Relaxed structures from a DFT study of an adlayer of atomic Cl on Si-terminated HfSi(210) (axes b < c < a)

They can include metastable forms and reference structures, such as a clean host or a free molecule. Learned potentials proposed many of the starting structures, and made any amorphous part.

A slab (Cl12Hf24Si24), relaxed in rev-vdW-DF2 with the first 20 atoms held:
60
Lattice="11.48 0 0 -4.7718 9.3161 0 0 0 22.5" pbc="T T F"
Si 0.788 1.233 6
Si 4.815 4.577 6
Si -1.598 5.891 6
Si 2.429 9.235 6
Hf 9.566 1.217 6.156
Hf 3.223 2.393 6.156
Hf 7.18 5.875 6.156
Hf 0.837 7.051 6.156
Hf 6.514 2.595 6.669
Hf 0.172 3.771 6.669
Hf 4.129 7.253 6.669
Hf -2.214 8.428 6.669
Si 4.923 0.411 6.825
Si 8.95 3.754 6.825
Si 2.537 5.069 6.825
Si 6.564 8.412 6.825
Si 2.329 3.303 8.543
Si 7.395 4.618 8.543
Si -0.057 7.961 8.543
Si 5.009 9.276 8.543
Hf 0.738 1.133 8.714
Hf 4.675 4.653 8.72
Hf -1.648 5.791 8.714
Hf 2.289 9.311 8.72
Hf 4.041 1.354 9.123
Hf 1.656 6.013 9.122
Hf 9.167 2.519 9.233
Hf 6.781 7.177 9.235
Si 6.457 2.532 9.406
Si 0.095 3.83 9.402
Si 4.071 7.19 9.406
Si -2.291 8.488 9.403
Si 4.799 3.269 11.03
Si 2.415 7.927 11.031
Si -0.192 2.032 11.054
Si -2.574 6.688 11.057
Si -1.535 4.131 11.342
Hf 7.258 4.522 11.323
Si -3.921 8.789 11.345
Hf 4.872 9.179 11.324
Hf 2.053 3.467 11.473
Hf -0.33 8.126 11.471
Si 3.648 1.343 11.765
Hf 6.63 1.252 11.812
Hf 4.244 5.909 11.813
Si 1.263 6.001 11.764
Cl 8.942 1.409 13.1
Cl 6.555 6.067 13.101
Cl 6.639 3.128 13.45
Cl 4.254 7.786 13.45
Cl 3.537 4.415 13.63
Cl 1.152 9.073 13.63
Hf 1.892 0.716 13.782
Hf -0.499 5.378 13.777
Cl 0.764 2.998 13.939
Cl -1.621 7.661 13.95
Cl -2.231 4.442 15.04
Cl -4.615 9.102 15.045
Cl 1.078 6.047 15.348
Cl 3.464 1.396 15.353

A slab (Cl12Hf24Si24), relaxed in rev-vdW-DF2 with the first 20 atoms held:
60
Lattice="11.48 0 0 -4.7718 9.3161 0 0 0 22.5" pbc="T T F"
Si 0.788 1.233 6
Si 4.815 4.577 6
Si -1.598 5.891 6
Si 2.429 9.235 6
Hf 9.566 1.217 6.156
Hf 3.223 2.393 6.156
Hf 7.18 5.875 6.156
Hf 0.837 7.051 6.156
Hf 6.514 2.595 6.669
Hf 0.172 3.771 6.669
Hf 4.129 7.253 6.669
Hf -2.214 8.428 6.669
Si 4.923 0.411 6.825
Si 8.95 3.754 6.825
Si 2.537 5.069 6.825
Si 6.564 8.412 6.825
Si 2.329 3.303 8.543
Si 7.395 4.618 8.543
Si -0.057 7.961 8.543
Si 5.009 9.276 8.543
Hf 0.777 1.086 8.717
Hf 4.698 4.652 8.701
Hf -1.63 5.76 8.683
Hf 2.29 9.307 8.713
Hf 9.17 2.444 9.11
Hf 1.637 6.031 9.136
Hf 4.03 1.344 9.205
Hf 6.843 7.159 9.248
Si 6.455 2.501 9.367
Si 0.053 3.818 9.378
Si 4.129 7.179 9.414
Si -2.268 8.436 9.394
Si -0.113 2.092 11.008
Si 4.899 3.371 11.056
Si -2.413 6.659 11.13
Si 2.637 8.093 11.063
Hf 2.248 3.394 11.218
Hf 7.401 4.528 11.186
Hf -0.065 8.172 11.62
Hf 5.152 9.163 11.569
Hf 1.665 0.091 11.727
Si 9.242 2.727 11.731
Hf 6.808 1.363 11.808
Si 1.864 6.002 11.757
Hf 4.459 5.949 11.907
Hf -0.637 4.767 12.016
Si 3.954 1.591 12.261
Si 7.023 6.964 12.251
Cl 8.892 1.448 13.445
Cl 6.723 3.457 13.408
Cl 1.147 3.477 13.468
Cl 0.66 6.455 13.542
Cl 4.436 7.857 13.589
Cl -1.693 8.389 13.57
Cl 0.208 0.504 13.659
Cl 1.415 9.263 13.73
Cl 4.003 4.964 14.037
Cl -1.747 4.631 14.174
Cl 7.236 6.679 14.335
Cl 3.911 1.922 14.357

A slab (Cl12Hf24Si24), relaxed in rev-vdW-DF2 with the first 20 atoms held:
60
Lattice="11.48 0 0 -4.7718 9.3161 0 0 0 22.5" pbc="T T F"
Si 0.788 1.233 6
Si 4.815 4.577 6
Si -1.598 5.891 6
Si 2.429 9.235 6
Hf 9.566 1.217 6.156
Hf 3.223 2.393 6.156
Hf 7.18 5.875 6.156
Hf 0.837 7.051 6.156
Hf 6.514 2.595 6.669
Hf 0.172 3.771 6.669
Hf 4.129 7.253 6.669
Hf -2.214 8.428 6.669
Si 4.923 0.411 6.825
Si 8.95 3.754 6.825
Si 2.537 5.069 6.825
Si 6.564 8.412 6.825
Si 2.329 3.303 8.543
Si 7.395 4.618 8.543
Si -0.057 7.961 8.543
Si 5.009 9.276 8.543
Hf 0.738 1.134 8.715
Hf 4.675 4.653 8.72
Hf -1.647 5.792 8.714
Hf 2.289 9.311 8.72
Hf 4.042 1.355 9.123
Hf 1.655 6.012 9.123
Hf 9.167 2.518 9.234
Hf 6.78 7.177 9.234
Si 6.457 2.533 9.406
Si 0.095 3.83 9.403
Si 4.07 7.19 9.407
Si -2.291 8.489 9.403
Si 4.8 3.271 11.031
Si 2.413 7.929 11.03
Si -0.19 2.031 11.058
Si -2.577 6.689 11.054
Si -1.536 4.131 11.345
Hf 7.258 4.523 11.324
Si -3.922 8.789 11.343
Hf 4.871 9.179 11.325
Hf 2.054 3.469 11.473
Hf -0.333 8.125 11.473
Si 3.648 1.343 11.764
Hf 6.629 1.252 11.813
Hf 4.243 5.91 11.813
Si 1.264 6.002 11.766
Cl 8.94 1.41 13.101
Cl 6.556 6.069 13.1
Cl 6.641 3.131 13.45
Cl 4.252 7.786 13.451
Cl 3.538 4.415 13.63
Cl 1.151 9.076 13.63
Hf 1.889 0.715 13.779
Hf -0.49 5.37 13.784
Cl 0.763 3.004 13.949
Cl -1.621 7.657 13.941
Cl -2.229 4.447 15.047
Cl -4.616 9.101 15.044
Cl 3.464 1.392 15.349
Cl 1.081 6.054 15.352

A slab (Cl12Hf24Si24), relaxed in rev-vdW-DF2 with the first 20 atoms held:
60
Lattice="11.48 0 0 -4.7718 9.3161 0 0 0 22.5" pbc="T T F"
Si 0.788 1.233 6
Si 4.815 4.577 6
Si -1.598 5.891 6
Si 2.429 9.235 6
Hf 9.566 1.217 6.156
Hf 3.223 2.393 6.156
Hf 7.18 5.875 6.156
Hf 0.837 7.051 6.156
Hf 6.514 2.595 6.669
Hf 0.172 3.771 6.669
Hf 4.129 7.253 6.669
Hf -2.214 8.428 6.669
Si 4.923 0.411 6.825
Si 8.95 3.754 6.825
Si 2.537 5.069 6.825
Si 6.564 8.412 6.825
Si 2.329 3.303 8.543
Si 7.395 4.618 8.543
Si -0.057 7.961 8.543
Si 5.009 9.276 8.543
Hf 0.738 1.135 8.722
Hf -1.648 5.791 8.723
Hf 4.712 4.576 8.766
Hf 2.325 9.235 8.766
Hf 4.017 1.348 9.215
Hf 9.19 2.466 9.178
Hf 1.633 6.006 9.216
Hf 6.803 7.124 9.176
Si 6.51 2.46 9.399
Si 0.052 3.835 9.401
Si 4.125 7.118 9.398
Si -2.335 8.493 9.399
Si -0.176 2.119 11.091
Si 5.098 3.254 11.143
Si -2.564 6.779 11.09
Si 2.712 7.912 11.142
Hf 7.407 4.578 11.163
Hf 5.02 9.237 11.163
Hf 2.303 3.315 11.263
Hf -0.084 7.972 11.263
Hf 1.635 0.211 11.925
Hf -0.752 4.87 11.925
Si 4.126 1.193 12.004
Hf 6.853 1.232 12.049
Si 9.118 2.714 11.967
Si 1.74 5.85 12.004
Hf 4.466 5.89 12.047
Si 6.732 7.372 11.967
Cl 1.055 2.275 13.397
Cl 3.75 3.84 13.41
Cl -1.332 6.933 13.398
Cl 1.365 8.496 13.41
Cl 9.101 0.57 13.473
Cl 6.718 5.23 13.474
Cl 3.447 0.703 14.011
Cl -1.795 3.718 13.984
Cl 1.062 5.359 14.01
Cl -4.18 8.375 13.982
Cl 4.094 6.853 14.25
Cl 6.485 2.193 14.251

A slab (Cl13Hf24Si24), relaxed in rev-vdW-DF2 with the first 20 atoms held:
61
Lattice="11.48 0 0 -4.7718 9.3161 0 0 0 22.5" pbc="T T F"
Si 0.788 1.233 6
Si 4.815 4.577 6
Si -1.598 5.891 6
Si 2.429 9.235 6
Hf 9.566 1.217 6.156
Hf 3.223 2.393 6.156
Hf 7.18 5.875 6.156
Hf 0.837 7.051 6.156
Hf 6.514 2.595 6.669
Hf 0.172 3.771 6.669
Hf 4.129 7.253 6.669
Hf -2.214 8.428 6.669
Si 4.923 0.411 6.825
Si 8.95 3.754 6.825
Si 2.537 5.069 6.825
Si 6.564 8.412 6.825
Si 2.329 3.303 8.543
Si 7.395 4.618 8.543
Si -0.057 7.961 8.543
Si 5.009 9.276 8.543
Hf 2.317 9.238 8.741
Hf 0.731 1.145 8.763
Hf 4.709 4.617 8.773
Hf -1.646 5.789 8.778
Hf 4.023 1.34 9.154
Hf 9.162 2.5 9.235
Hf 1.629 6.017 9.153
Hf 6.844 7.196 9.235
Si 6.469 2.458 9.371
Si 4.089 7.145 9.374
Si -2.297 8.498 9.367
Si 0.057 3.842 9.466
Si 4.933 3.187 11.047
Si -0.176 2.111 11.144
Si -2.616 6.855 11.079
Si 2.609 7.919 11.201
Hf -0.162 8.02 11.181
Hf 5.01 9.188 11.191
Hf 2.277 3.333 11.318
Hf 7.366 4.457 11.293
Si 5.444 6.412 11.35
Hf 6.867 1.18 11.742
Si 1.706 5.874 11.778
Hf 1.634 0.098 11.892
Si 4.173 1.171 12.226
Hf -0.77 4.928 12.177
Si 9.325 2.418 12.34
Cl 8.481 5.549 13.303
Cl 1.376 2.156 13.397
Cl 6.617 3.207 13.37
Cl 3.521 4.478 13.388
Cl -0.242 7.382 13.487
Cl 5.486 8.794 13.583
Hf 3.764 6.978 13.921
Cl 2.388 9.253 13.993
Cl -3.015 8.515 14.087
Cl 4.253 1.424 14.325
Cl 9.405 2.318 14.448
Cl -0.056 4.577 14.424
Cl 5.587 6.103 15.153
Cl 2.338 6.63 15.732

A slab (Cl13Hf24Si24), relaxed in rev-vdW-DF2 with the first 20 atoms held:
61
Lattice="11.48 0 0 -4.7718 9.3161 0 0 0 22.5" pbc="T T F"
Si 0.788 1.233 6
Si 4.815 4.577 6
Si -1.598 5.891 6
Si 2.429 9.235 6
Hf 9.566 1.217 6.156
Hf 3.223 2.393 6.156
Hf 7.18 5.875 6.156
Hf 0.837 7.051 6.156
Hf 6.514 2.595 6.669
Hf 0.172 3.771 6.669
Hf 4.129 7.253 6.669
Hf -2.214 8.428 6.669
Si 4.923 0.411 6.825
Si 8.95 3.754 6.825
Si 2.537 5.069 6.825
Si 6.564 8.412 6.825
Si 2.329 3.303 8.543
Si 7.395 4.618 8.543
Si -0.057 7.961 8.543
Si 5.009 9.276 8.543
Hf 0.757 1.102 8.699
Hf 4.69 4.631 8.682
Hf -1.628 5.777 8.707
Hf 2.3 9.28 8.716
Hf 9.164 2.458 9.145
Hf 1.652 5.996 9.16
Hf 6.812 7.139 9.244
Hf 4.005 1.331 9.26
Si 4.103 7.146 9.322
Si 6.465 2.49 9.378
Si 0.046 3.806 9.354
Si -2.325 8.477 9.396
Si -0.17 2.036 11.025
Si 4.982 3.371 11.003
Si 2.615 8.011 11.015
Si -2.479 6.784 11.069
Hf 7.363 4.583 11.282
Hf 5.026 9.143 11.264
Hf 2.19 3.344 11.352
Hf -0.091 8.022 11.624
Si 9.07 2.629 11.737
Hf 4.429 5.958 11.715
Hf -0.77 4.797 11.769
Si 1.718 5.986 11.843
Hf 1.549 0.181 11.894
Hf 6.757 1.274 11.983
Si 4.116 1.417 12.012
Si 6.929 7.237 12.116
Cl 9.082 1.229 13.379
Cl 5.811 4.817 13.419
Cl 0.573 3.615 13.467
Cl 8.862 4.291 13.491
Cl 4.854 7.774 13.468
Cl 1.607 8.597 13.537
Cl 3.379 2.762 13.579
Cl -1.384 9.123 13.584
Cl -0.5 6.424 13.686
Cl 2.722 5.754 13.759
Cl 0.557 0.756 14.042
Cl 7.751 7.059 14.086
Cl 6.341 2.103 14.293

A slab (Cl13Hf24Si24), relaxed in rev-vdW-DF2 with the first 20 atoms held:
61
Lattice="11.48 0 0 -4.7718 9.3161 0 0 0 22.5" pbc="T T F"
Si 0.788 1.233 6
Si 4.815 4.577 6
Si -1.598 5.891 6
Si 2.429 9.235 6
Hf 9.566 1.217 6.156
Hf 3.223 2.393 6.156
Hf 7.18 5.875 6.156
Hf 0.837 7.051 6.156
Hf 6.514 2.595 6.669
Hf 0.172 3.771 6.669
Hf 4.129 7.253 6.669
Hf -2.214 8.428 6.669
Si 4.923 0.411 6.825
Si 8.95 3.754 6.825
Si 2.537 5.069 6.825
Si 6.564 8.412 6.825
Si 2.329 3.303 8.543
Si 7.395 4.618 8.543
Si -0.057 7.961 8.543
Si 5.009 9.276 8.543
Hf 0.731 1.132 8.742
Hf 4.686 4.607 8.689
Hf -1.63 5.765 8.702
Hf 2.302 9.268 8.744
Hf 9.153 2.469 9.181
Hf 1.655 5.999 9.177
Hf 6.822 7.16 9.215
Si -2.311 8.465 9.339
Hf 4.016 1.333 9.391
Si 6.465 2.483 9.377
Si 0.052 3.821 9.393
Si 4.137 7.113 9.402
Si -2.478 6.759 11.04
Si 2.613 7.939 11.037
Si -0.142 2.177 11.097
Hf 2.262 3.353 11.148
Si 5.021 3.47 11.104
Hf 7.454 4.513 11.206
Hf 5.1 9.131 11.302
Hf -0.139 8.032 11.58
Hf 1.562 0.108 11.671
Hf 6.734 1.222 11.857
Si 9.077 2.437 11.921
Si 1.596 5.812 11.908
Hf 4.397 5.944 12.017
Hf -0.865 4.658 12.106
Si 6.931 7.063 12.106
Si 4.063 1.542 12.155
Cl -0.111 0.781 13.338
Cl 2.424 2.803 13.531
Cl 8.362 4.605 13.51
Cl 4.515 8.014 13.502
Cl 1.476 8.652 13.484
Cl -1.554 9.249 13.542
Cl -0.695 6.572 13.681
Cl 8.42 1.639 13.872
Cl 5.38 2.105 13.892
Cl 2.436 5.833 13.871
Cl 5.351 5.065 14.065
Cl 7.563 7.385 14.114
Cl -0.307 3.654 14.283

A slab (Cl13Hf24Si24), relaxed in rev-vdW-DF2 with the first 20 atoms held:
61
Lattice="11.48 0 0 -4.7718 9.3161 0 0 0 22.5" pbc="T T F"
Si 0.788 1.233 6
Si 4.815 4.577 6
Si -1.598 5.891 6
Si 2.429 9.235 6
Hf 9.566 1.217 6.156
Hf 3.223 2.393 6.156
Hf 7.18 5.875 6.156
Hf 0.837 7.051 6.156
Hf 6.514 2.595 6.669
Hf 0.172 3.771 6.669
Hf 4.129 7.253 6.669
Hf -2.214 8.428 6.669
Si 4.923 0.411 6.825
Si 8.95 3.754 6.825
Si 2.537 5.069 6.825
Si 6.564 8.412 6.825
Si 2.329 3.303 8.543
Si 7.395 4.618 8.543
Si -0.057 7.961 8.543
Si 5.009 9.276 8.543
Hf 0.754 1.103 8.682
Hf 4.687 4.629 8.701
Hf 2.295 9.252 8.732
Hf -1.64 5.754 8.75
Hf 4.045 1.36 9.241
Hf 1.611 5.985 9.176
Hf 6.814 7.159 9.171
Si 6.468 2.5 9.328
Hf 9.161 2.456 9.263
Si 0.046 3.782 9.388
Si 4.098 7.127 9.388
Si -2.297 8.479 9.359
Si -0.072 2.062 11.04
Si 4.999 3.398 11.061
Si -2.503 6.781 11.059
Si 2.639 7.951 11.096
Hf 5.006 9.181 11.109
Hf 2.254 3.308 11.288
Hf -0.098 8.106 11.504
Hf 6.79 1.233 11.644
Hf 7.402 4.545 11.616
Hf 1.697 0.086 11.796
Si 1.662 5.849 11.794
Si 6.691 7.273 11.892
Si 9.291 2.452 12.045
Hf -0.81 4.674 11.971
Si 4.135 1.529 12.139
Hf 4.338 5.985 12.057
Cl 9.687 0.766 13.466
Cl 1.48 1.809 13.503
Cl 7.514 2.712 13.549
Cl 2.841 4.474 13.527
Cl -2.665 5.56 13.505
Cl 0.427 6.373 13.506
Cl 1.595 9.042 13.505
Cl -1.449 8.589 13.589
Cl 5.894 5.011 13.718
Cl 7.151 8.102 13.827
Cl 4.51 2.041 14.179
Cl 3.933 7.247 14.17
Cl -0.608 3.647 14.267

A slab (Cl14Hf24Si24), relaxed in rev-vdW-DF2 with the first 20 atoms held:
62
Lattice="11.48 0 0 -4.7718 9.3161 0 0 0 22.5" pbc="T T F"
Si 0.788 1.233 6
Si 4.815 4.577 6
Si -1.598 5.891 6
Si 2.429 9.235 6
Hf 9.566 1.217 6.156
Hf 3.223 2.393 6.156
Hf 7.18 5.875 6.156
Hf 0.837 7.051 6.156
Hf 6.514 2.595 6.669
Hf 0.172 3.771 6.669
Hf 4.129 7.253 6.669
Hf -2.214 8.428 6.669
Si 4.923 0.411 6.825
Si 8.95 3.754 6.825
Si 2.537 5.069 6.825
Si 6.564 8.412 6.825
Si 2.329 3.303 8.543
Si 7.395 4.618 8.543
Si -0.057 7.961 8.543
Si 5.009 9.276 8.543
Hf 0.764 1.097 8.705
Hf 4.679 4.668 8.712
Hf -1.59 5.753 8.675
Hf 2.297 9.309 8.726
Hf 9.174 2.436 9.101
Hf 4.03 1.329 9.212
Hf 1.625 5.998 9.18
Hf 6.811 7.149 9.292
Si 6.452 2.531 9.367
Si 0.064 3.79 9.407
Si 4.067 7.175 9.389
Si -2.307 8.474 9.418
Si 4.919 3.39 11.048
Si -2.427 6.714 10.955
Si -0.082 1.984 11.076
Si 2.603 8.036 11.082
Hf 4.951 9.249 11.13
Hf 2.183 3.427 11.341
Hf -0.13 8.183 11.285
Hf 7.471 4.541 11.491
Si 9.201 2.602 11.703
Hf 6.784 1.345 11.777
Hf 1.595 0.027 11.944
Hf -0.716 4.739 11.942
Hf 4.205 6.005 11.979
Si 1.533 6.084 11.974
Si 3.929 1.501 12.142
Cl 6.383 7.346 12.057
Cl 8.964 1.113 13.341
Cl -1.636 8.044 13.423
Cl 0.57 2.989 13.497
Cl 3.336 4.341 13.524
Cl 1.35 8.962 13.462
Cl 6.559 3.254 13.562
Cl -2.524 5.032 13.65
Cl 0.627 5.967 13.979
Cl 4.051 7.216 14.073
Cl 3.935 1.6 14.25
Si -4.036 9.156 14.917
Cl 7.07 7.116 15.331
Cl 10.606 0.813 15.877
Cl 2.205 0.208 16.375

A slab (Cl14Hf24Si24), relaxed in rev-vdW-DF2 with the first 20 atoms held:
62
Lattice="11.48 0 0 -4.7718 9.3161 0 0 0 22.5" pbc="T T F"
Si 0.788 1.233 6
Si 4.815 4.577 6
Si -1.598 5.891 6
Si 2.429 9.235 6
Hf 9.566 1.217 6.156
Hf 3.223 2.393 6.156
Hf 7.18 5.875 6.156
Hf 0.837 7.051 6.156
Hf 6.514 2.595 6.669
Hf 0.172 3.771 6.669
Hf 4.129 7.253 6.669
Hf -2.214 8.428 6.669
Si 4.923 0.411 6.825
Si 8.95 3.754 6.825
Si 2.537 5.069 6.825
Si 6.564 8.412 6.825
Si 2.329 3.303 8.543
Si 7.395 4.618 8.543
Si -0.057 7.961 8.543
Si 5.009 9.276 8.543
Hf 7.078 0.001 8.684
Hf 0.767 1.096 8.679
Hf 4.69 4.642 8.676
Hf -1.598 5.747 8.702
Hf 4.004 1.367 9.114
Hf 9.187 2.471 9.15
Hf 1.656 5.989 9.246
Hf 6.79 7.154 9.182
Si 6.488 2.492 9.376
Si 0.09 3.784 9.395
Si -2.317 8.451 9.377
Si 4.1 7.127 9.489
Si -0.14 2.024 10.999
Si 4.902 3.406 10.987
Si -2.516 6.72 11.027
Si 2.439 7.96 10.978
Hf 5.078 9.09 11.244
Hf 2.206 3.311 11.318
Hf 7.487 4.457 11.304
Hf -0.184 8.06 11.604
Si 4.098 1.307 11.72
Hf 1.631 0.105 11.81
Hf -0.739 4.739 11.772
Hf 6.793 1.317 11.855
Si 9.213 2.443 11.923
Si 6.827 7.025 12.009
Hf 4.707 5.577 12.573
Cl 3.691 7.803 13.139
Cl 0.544 6.412 13.243
Cl 0.735 3.591 13.421
Cl -0.181 0.406 13.514
Cl 3.112 1.981 13.495
Cl 6.157 3.632 13.474
Cl -2.461 4.935 13.576
Cl -1.951 8.218 13.665
Cl 5.757 0.088 13.751
Cl 8.511 1.701 13.903
Cl 6.496 6.736 14.192
Si 3.843 5.206 15.335
Cl 2.572 3.708 16.093
Cl 2.965 6.943 16.133
Cl 5.516 4.892 16.574

A slab (Cl14Hf24Si24), relaxed in rev-vdW-DF2 with the first 20 atoms held:
62
Lattice="11.48 0 0 -4.7718 9.3161 0 0 0 22.5" pbc="T T F"
Si 0.788 1.233 6
Si 4.815 4.577 6
Si -1.598 5.891 6
Si 2.429 9.235 6
Hf 9.566 1.217 6.156
Hf 3.223 2.393 6.156
Hf 7.18 5.875 6.156
Hf 0.837 7.051 6.156
Hf 6.514 2.595 6.669
Hf 0.172 3.771 6.669
Hf 4.129 7.253 6.669
Hf -2.214 8.428 6.669
Si 4.923 0.411 6.825
Si 8.95 3.754 6.825
Si 2.537 5.069 6.825
Si 6.564 8.412 6.825
Si 2.329 3.303 8.543
Si 7.395 4.618 8.543
Si -0.057 7.961 8.543
Si 5.009 9.276 8.543
Hf 0.747 1.135 8.748
Hf 4.699 4.599 8.736
Hf -1.65 5.792 8.728
Hf 2.319 9.258 8.73
Hf 4.02 1.35 9.203
Hf 9.2 2.507 9.211
Hf 6.803 7.142 9.198
Hf 1.666 5.993 9.283
Si 6.517 2.443 9.371
Si 0.061 3.859 9.43
Si 4.108 7.141 9.355
Si -2.32 8.499 9.384
Si 5.033 3.182 11.034
Si -2.499 6.806 11.05
Si 2.487 7.955 11.048
Si -0.139 2.195 11.093
Hf -0.115 8.02 11.183
Hf 5.132 9.236 11.18
Hf 2.328 3.369 11.284
Hf 7.48 4.426 11.301
Hf 4.532 5.831 11.665
Hf 6.841 1.206 11.864
Hf 1.595 0.061 12.007
Si 6.835 7.094 11.98
Hf -0.76 4.849 12.062
Si 1.699 5.911 12.237
Si 4.164 1.109 12.255
Si 9.356 2.401 12.356
Cl 3.881 7.964 12.867
Cl 1.488 2.2 13.349
Cl 3.786 4.119 13.271
Cl 6.671 3.236 13.395
Cl 8.691 5.344 13.409
Cl -0.327 7.245 13.433
Cl 10.956 0.106 13.452
Cl 5.972 6.321 13.908
Cl 6.839 0.284 14.102
Cl 2.238 6.267 14.328
Cl -2.738 8.447 14.257
Cl 4.149 1.417 14.36
Cl -0.119 4.377 14.351
Cl 9.298 2.267 14.483

A slab (Cl14Hf24Si24), relaxed in rev-vdW-DF2 with the first 20 atoms held:
62
Lattice="11.48 0 0 -4.7718 9.3161 0 0 0 22.5" pbc="T T F"
Si 0.788 1.233 6
Si 4.815 4.577 6
Si -1.598 5.891 6
Si 2.429 9.235 6
Hf 9.566 1.217 6.156
Hf 3.223 2.393 6.156
Hf 7.18 5.875 6.156
Hf 0.837 7.051 6.156
Hf 6.514 2.595 6.669
Hf 0.172 3.771 6.669
Hf 4.129 7.253 6.669
Hf -2.214 8.428 6.669
Si 4.923 0.411 6.825
Si 8.95 3.754 6.825
Si 2.537 5.069 6.825
Si 6.564 8.412 6.825
Si 2.329 3.303 8.543
Si 7.395 4.618 8.543
Si -0.057 7.961 8.543
Si 5.009 9.276 8.543
Hf 7.071 0.001 8.718
Hf 0.759 1.091 8.681
Hf 4.681 4.652 8.695
Hf -1.604 5.75 8.705
Hf 4.005 1.371 9.107
Hf 9.183 2.471 9.144
Hf 6.791 7.145 9.177
Hf 1.672 5.987 9.259
Si 6.477 2.511 9.391
Si 0.093 3.788 9.378
Si 4.108 7.157 9.417
Si -2.319 8.453 9.357
Si -0.133 2.033 10.994
Si 4.928 3.458 11.043
Si -2.523 6.745 11.028
Si 2.518 7.935 10.986
Hf 2.243 3.356 11.335
Hf 7.475 4.472 11.295
Hf 5.058 9.095 11.317
Hf -0.147 8.086 11.528
Si 4.137 1.337 11.697
Hf -0.717 4.774 11.733
Hf 1.667 0.105 11.783
Hf 6.829 1.341 11.877
Si 9.239 2.503 11.892
Hf 4.269 5.927 11.947
Si 6.786 7.019 11.99
Cl 0.62 6.414 13.13
Cl 6.264 3.447 13.414
Cl 0.719 3.585 13.393
Cl 3.944 7.963 13.406
Cl -0.06 0.402 13.527
Cl 3.106 1.952 13.46
Cl -2.369 4.924 13.575
Cl -1.871 8.204 13.605
Cl 5.815 0.064 13.728
Cl 8.699 1.728 13.858
Cl 6.66 6.652 14.059
Si 3.543 5.166 15.053
Cl 2.464 6.749 15.936
Cl 2.538 3.532 15.977
Cl 5.272 5.085 16.264

A slab (Cl16Hf24Si24), relaxed in rev-vdW-DF2 with the first 20 atoms held:
64
Lattice="11.48 0 0 -4.7718 9.3161 0 0 0 22.5" pbc="T T F"
Si 0.788 1.233 6
Si 4.815 4.577 6
Si -1.598 5.891 6
Si 2.429 9.235 6
Hf 9.566 1.217 6.156
Hf 3.223 2.393 6.156
Hf 7.18 5.875 6.156
Hf 0.837 7.051 6.156
Hf 6.514 2.595 6.669
Hf 0.172 3.771 6.669
Hf 4.129 7.253 6.669
Hf -2.214 8.428 6.669
Si 4.923 0.411 6.825
Si 8.95 3.754 6.825
Si 2.537 5.069 6.825
Si 6.564 8.412 6.825
Si 2.329 3.303 8.543
Si 7.395 4.618 8.543
Si -0.057 7.961 8.543
Si 5.009 9.276 8.543
Hf 0.758 1.109 8.737
Hf 4.697 4.625 8.738
Hf -1.628 5.767 8.737
Hf 2.311 9.284 8.737
Hf 4.029 1.31 9.234
Hf 9.163 2.502 9.232
Hf 1.643 5.969 9.234
Hf 6.777 7.16 9.232
Si 6.482 2.517 9.361
Si 0.096 3.786 9.36
Si 4.096 7.175 9.361
Si -2.29 8.444 9.361
Si -0.354 2.176 11.021
Si 4.913 3.097 11.023
Si -2.74 6.834 11.022
Si 2.527 7.756 11.022
Hf 2.282 3.22 11.273
Hf 7.312 4.615 11.277
Hf -0.104 7.878 11.272
Hf 4.927 9.274 11.278
Hf 1.621 0.231 11.68
Hf 6.883 1.181 11.681
Hf -0.765 4.888 11.679
Hf 4.497 5.839 11.681
Cl 5.137 0.292 13.203
Cl 8.986 3.99 13.214
Cl 2.751 4.95 13.204
Cl 6.6 8.648 13.215
Cl 0.997 2.346 13.381
Cl 5.843 4.089 13.375
Cl -1.39 7.005 13.379
Cl 3.457 8.747 13.375
Si 9.242 1.607 13.705
Si 3.349 1.896 13.708
Si 6.856 6.266 13.706
Si 0.965 6.554 13.704
Cl 2.499 0.168 14.691
Cl 7.333 1.919 14.675
Cl 0.112 4.827 14.691
Cl 4.947 6.577 14.676
Cl 10.312 1.514 15.513
Cl 3.909 2.828 15.511
Cl 7.927 6.172 15.513
Cl 1.523 7.486 15.508

A slab (Cl16Hf24Si24), relaxed in rev-vdW-DF2 with the first 20 atoms held:
64
Lattice="11.48 0 0 -4.7718 9.3161 0 0 0 22.5" pbc="T T F"
Si 0.788 1.233 6
Si 4.815 4.577 6
Si -1.598 5.891 6
Si 2.429 9.235 6
Hf 9.566 1.217 6.156
Hf 3.223 2.393 6.156
Hf 7.18 5.875 6.156
Hf 0.837 7.051 6.156
Hf 6.514 2.595 6.669
Hf 0.172 3.771 6.669
Hf 4.129 7.253 6.669
Hf -2.214 8.428 6.669
Si 4.923 0.411 6.825
Si 8.95 3.754 6.825
Si 2.537 5.069 6.825
Si 6.564 8.412 6.825
Si 2.329 3.303 8.543
Si 7.395 4.618 8.543
Si -0.057 7.961 8.543
Si 5.009 9.276 8.543
Hf 0.763 1.082 8.713
Hf -1.609 5.746 8.725
Hf 2.296 9.312 8.696
Hf 4.69 4.64 8.809
Hf 4.028 1.327 9.248
Hf 9.173 2.503 9.244
Hf 1.64 6 9.245
Hf 6.822 7.128 9.222
Si 6.46 2.533 9.383
Si 0.107 3.753 9.359
Si 4.092 7.201 9.403
Si -2.286 8.41 9.354
Si 2.486 7.926 11.043
Si -0.252 2.069 11.061
Si -2.604 6.752 11.09
Hf 9.596 0.038 11.229
Si 4.951 3.206 11.183
Hf 7.393 4.493 11.248
Hf -0.158 7.924 11.193
Hf 2.244 3.293 11.278
Hf 1.623 0.174 11.65
Hf 6.715 1.172 11.713
Hf -0.665 4.807 11.674
Hf 4.703 6.247 11.86
Cl 6.493 8.065 12.629
Cl 2.911 5.139 12.98
Cl 4.791 0.271 13.179
Cl 9.057 3.878 13.228
Si 3.321 1.994 13.281
Si 9.231 1.523 13.431
Cl -0.045 6.564 13.358
Cl 0.658 3.46 13.466
Cl 6.261 5.117 13.52
Cl 3.838 7.983 13.768
Cl 1.899 0.368 14.185
Cl 7.168 1.725 14.224
Cl 3.947 2.725 15.123
Cl 10.167 1.43 15.273
Si 8.086 6.217 15.746
Si 1.569 6.403 16.179
Cl 6.555 7.428 16.543
Cl 0.748 8.318 16.547
Cl 7.728 4.397 16.757
Cl -0.02 5.162 16.822
